Relaxed point defects in HfNF (P21/c)

Each is one defect in a periodic cell, named by the atoms that it adds and removes. Nearby atoms may have rearranged, and its site needn't be the most stable one. Unless it was free, the lattice is the bulk crystal's, which may come from another functional.

Hf in place of one N atom (F24Hf25N23, charge +6, atomic moments summing to 0.7 μB), loosely relaxed in r2SCAN:
72
Lattice="6.2468 -5.2906 -5.2756 6.2468 5.2906 -5.2756 3.4497 0 10.5798" pbc="T T T"
F 8.964 0.946 -7.068
Hf 10.768 -0.203 -6.656
F 9.348 -1.687 -6.08
N 6.379 3.902 -5.271
N 11.86 -1.276 -5.221
N 11.214 1.238 -5.225
N 6.559 -1.474 -4.702
F 8.665 -3.518 -4.512
F 8.444 1.814 -4.42
Hf 4.974 2.746 -4.178
Hf 10.601 -2.493 -4.133
Hf 10.29 2.813 -4.032
Hf 7.003 0.404 -3.842
F 8.949 -0.858 -3.581
Hf 12.237 0.095 -3.632
Hf 7.536 -2.417 -3.171
N 5.589 1.304 -2.693
N 10.85 1.377 -2.661
N 5.817 -3.37 -2.63
N 5.84 4.023 -2.611
N 11.3 -1.295 -2.514
F 8.094 -4.344 -1.989
F 8.057 0.954 -1.85
F 13.343 0.919 -1.794
F 2.737 0.987 -1.73
Hf 4.552 -0.002 -1.418
Hf 9.927 -0.035 -1.441
F 8.268 -1.836 -1.262
Hf 6.518 2.556 -1.139
F 8.392 3.614 -0.907
F 3.009 -1.685 -0.846
Hf 6.342 -2.873 -0.639
N 5.174 1.329 -0.057
N 5.435 -1.282 0.017
N 10.44 1.329 -0.031
N 10.684 -1.318 0.129
F 7.57 1.811 0.773
F 7.573 -3.543 0.909
F 12.807 1.575 0.858
Hf 9.466 2.777 1.109
Hf 9.478 -2.572 1.273
Hf 0.658 -0.112 1.423
Hf 11.26 0.093 1.519
Hf 6.006 0.133 1.55
F 2.539 -0.941 1.716
F 7.907 -0.941 1.704
F 13.132 -0.948 1.862
F 7.915 4.412 1.867
N 9.898 1.33 2.571
N 4.666 1.378 2.611
N 10.027 -3.997 2.655
N 5.025 -1.304 2.667
N 10.375 3.934 2.673
N 10.309 -1.342 2.887
F 7.074 0.86 3.415
Hf 8.948 -0.006 3.713
Hf 8.996 5.121 3.735
Hf 3.708 -0.087 3.818
Hf 10.872 -2.834 4.116
Hf 5.513 -2.745 4.123
Hf 10.866 2.539 4.074
Hf 5.469 2.555 4.214
F 7.487 -1.77 4.442
F 7.384 3.495 4.517
N 9.482 1.278 5.215
N 9.473 -4.042 5.279
N 4.617 -1.304 5.319
N 4.129 1.301 5.285
F 6.603 1.675 6.132
Hf 8.326 -2.674 6.234
Hf 5.105 0.077 6.759
F 7.122 -0.919 7.166

Hf in place of one N atom (F24Hf25N23, charge -2, atomic moments summing to 0.7 μB), loosely relaxed in r2SCAN:
72
Lattice="6.2468 -5.2906 -5.2756 6.2468 5.2906 -5.2756 3.4497 0 10.5798" pbc="T T T"
F 9.022 0.818 -7.068
Hf 10.998 0.059 -6.816
Hf 7.418 -2.839 -6.199
F 9.372 -2.001 -6.168
N 6.386 4 -5.313
N 11.746 -1.229 -5.238
N 11.257 1.323 -5.173
N 6.477 -1.301 -4.974
F 8.431 1.964 -4.392
Hf 4.974 -2.585 -4.188
Hf 5.086 2.847 -4.157
Hf 10.394 -2.542 -4.122
Hf 10.355 2.829 -4.023
Hf 6.966 -5.031 -3.904
Hf 6.961 0.401 -3.781
Hf 12.151 0.099 -3.7
F 8.955 -0.474 -3.606
Hf 7.558 -2.23 -3.182
N 5.549 1.393 -2.671
N 5.821 -3.708 -2.573
N 10.81 1.396 -2.59
N 5.995 4.049 -2.644
N 11.217 -1.302 -2.534
F 2.914 0.933 -2.348
F 13.254 0.884 -1.812
F 8.006 0.955 -1.711
Hf 15.185 -0.133 -1.533
Hf 9.897 -0.061 -1.431
Hf 4.584 0.017 -1.431
F 8 -4.628 -1.219
Hf 6.419 2.669 -1.157
F 3.069 -1.817 -1.003
F 8.357 -1.718 -1.031
Hf 6.431 -2.772 -0.78
F 8.349 3.373 -0.75
F 2.251 0.558 -0.164
N 5.171 1.349 -0.029
N 10.417 1.292 0.021
N 10.757 -1.31 0.128
N 5.402 -1.237 0.081
F 12.767 1.658 0.95
F 7.547 -3.388 1.025
F 7.551 1.746 1.056
Hf 9.456 2.706 1.161
Hf 9.522 -2.554 1.316
Hf 6.027 0.149 1.549
Hf 11.283 0.085 1.592
F 7.965 -0.92 1.688
F 13.231 -0.889 1.746
F 7.862 4.474 1.783
F 2.581 -0.932 1.978
N 4.702 1.347 2.639
N 9.957 1.307 2.645
N 10.342 3.924 2.639
N 10.013 -4.001 2.676
N 5.101 -1.316 2.717
N 10.406 -1.374 2.85
F 7.143 0.729 3.507
Hf 3.696 -0.057 3.824
Hf 9.061 -0.151 3.925
Hf 10.824 2.601 4.127
Hf 5.505 -2.737 4.172
Hf 5.481 2.576 4.204
F 7.383 3.594 4.323
F 7.46 -1.801 4.393
N 9.179 -4.029 5.204
N 9.473 1.384 5.216
N 4.528 -1.318 5.307
N 4.183 1.322 5.301
F 6.681 1.863 5.933
Hf 5.054 0.079 6.795
F 6.974 -1.009 6.899

F in place of one N atom (F49Hf48N47, charge +2), relaxed in r2SCAN:
144
Lattice="-4.382 10.5811 -5.2947 -4.382 -10.5811 -5.2947 -7.1792 0 10.5608" pbc="T T T"
Hf -8.081 0.108 -9.079
N -9.385 1.477 -7.953
N -9.053 -1.285 -7.894
F -6.97 -4.407 -7.065
F -6.978 0.851 -7.045
Hf -10.383 -0.105 -6.795
Hf -8.551 -2.738 -6.433
Hf -8.494 2.428 -6.297
F -6.623 3.526 -6.159
F -6.634 -1.781 -6.128
N -4.622 -9.278 -5.351
N -4.515 -3.952 -5.356
N -9.525 -1.302 -5.255
N -9.847 1.289 -5.313
N -4.546 1.316 -5.339
N -4.572 6.614 -5.342
F -7.417 1.756 -4.466
F -7.456 7.062 -4.467
F -7.416 -3.552 -4.423
Hf -5.571 -7.92 -4.255
Hf -10.842 -2.558 -4.158
Hf -5.524 -2.529 -4.167
Hf -10.844 2.753 -4.156
Hf -5.5 2.767 -4.161
Hf -5.527 8.05 -4.165
Hf -3.596 -5.045 -3.897
Hf -8.994 -5.193 -3.786
Hf -3.696 0.112 -3.794
Hf -9.003 5.398 -3.805
Hf -3.694 5.408 -3.791
Hf -9.022 0.069 -3.75
F -12.415 -0.871 -3.513
F -7.104 -0.897 -3.508
F -7.098 4.41 -3.535
F -6.994 -6.209 -3.417
N -5 -4.052 -2.716
N -10.33 -3.957 -2.702
N -10.359 1.347 -2.704
N -5.041 1.325 -2.704
N -9.955 3.961 -2.656
N -5.028 6.658 -2.694
F -4.475 -6.589 -2.558
N -4.667 -1.379 -2.613
N -9.991 -1.342 -2.604
N -4.657 3.961 -2.607
F -7.916 -4.404 -1.754
F -2.572 -4.412 -1.824
F -13.227 0.902 -1.792
F -7.908 0.867 -1.81
F -2.601 0.866 -1.805
F -7.891 6.172 -1.82
Hf -11.323 -0.094 -1.513
Hf -5.998 -0.106 -1.51
Hf -5.983 5.195 -1.508
Hf -6.049 -5.311 -1.444
Hf -4.184 2.535 -1.156
Hf -9.476 2.55 -1.156
Hf -9.49 -2.737 -1.137
Hf -4.164 -2.74 -1.142
F -12.885 -1.756 -0.872
F -7.574 -1.761 -0.86
F -2.258 -1.773 -0.866
F -7.559 3.534 -0.878
F -2.257 3.501 -0.868
F -7.558 8.834 -0.885
F -7.575 -7.031 -0.817
N -5.097 -6.599 -0.052
N -10.817 -3.976 -0.056
N -5.556 -3.97 -0.06
N -10.812 1.321 -0.067
N -5.52 1.301 -0.055
N -10.804 6.608 -0.078
N -10.45 -1.294 0.03
N -5.12 -1.317 0.04
N -10.44 3.994 0.002
N -5.11 3.982 0.047
N -5.478 6.596 -0.046
N -10.444 -6.59 0.054
F -13.694 -3.517 0.834
F -3.076 1.736 0.812
F -13.711 1.756 0.833
F -8.371 1.774 0.834
F -8.36 7.059 0.83
F -8.358 -8.818 0.853
F -8.383 -3.519 0.865
Hf -11.785 -2.533 1.112
Hf -11.776 2.76 1.111
Hf -6.457 2.756 1.139
Hf -6.482 -2.506 1.153
Hf -9.95 -5.173 1.495
Hf -9.945 0.123 1.479
Hf -4.641 0.107 1.501
Hf -9.934 5.395 1.477
F -8.034 -6.168 1.791
F -13.367 -0.866 1.771
F -8.035 -0.878 1.771
F -2.717 -0.853 1.785
F -13.349 4.394 1.756
F -8.022 4.412 1.774
N -11.294 -3.943 2.58
N -5.941 -3.942 2.572
N -5.959 1.349 2.6
N -11.286 1.35 2.573
N -11.261 6.635 2.571
N -10.91 -6.617 2.718
N -10.91 -1.321 2.658
N -5.601 -1.325 2.683
N -10.895 3.958 2.655
N -5.573 3.958 2.694
F -8.833 -4.393 3.489
F -8.838 0.888 3.483
F -3.504 0.909 3.496
F -8.827 6.179 3.483
Hf -12.243 -5.378 3.762
Hf -6.915 -5.375 3.756
Hf -12.231 -0.086 3.76
Hf -6.925 -0.083 3.782
Hf -12.222 5.197 3.753
Hf -6.921 5.192 3.778
Hf -10.413 -8.032 4.138
Hf -10.393 -2.705 4.087
Hf -5.085 -2.737 4.135
Hf -10.398 2.553 4.12
Hf -10.404 7.833 4.128
Hf -5.097 2.553 4.158
F -8.519 -7.043 4.431
F -8.49 -1.754 4.418
F -8.491 3.526 4.422
N -6.434 1.318 5.249
N -11.374 -1.302 5.31
N -6.035 -1.294 5.323
N -11.353 3.999 5.308
N -11.366 9.296 5.312
N -11.405 -6.585 5.416
F -9.279 -3.546 6.12
F -9.296 1.763 6.14
Hf -7.361 -2.529 6.407
Hf -7.394 2.751 6.429
Hf -5.551 0.112 6.786
F -8.964 -0.893 7.063
F -8.961 4.427 7.073
N -6.887 1.346 7.895
N -6.515 -1.334 7.963
Hf -7.865 -0.124 9.025
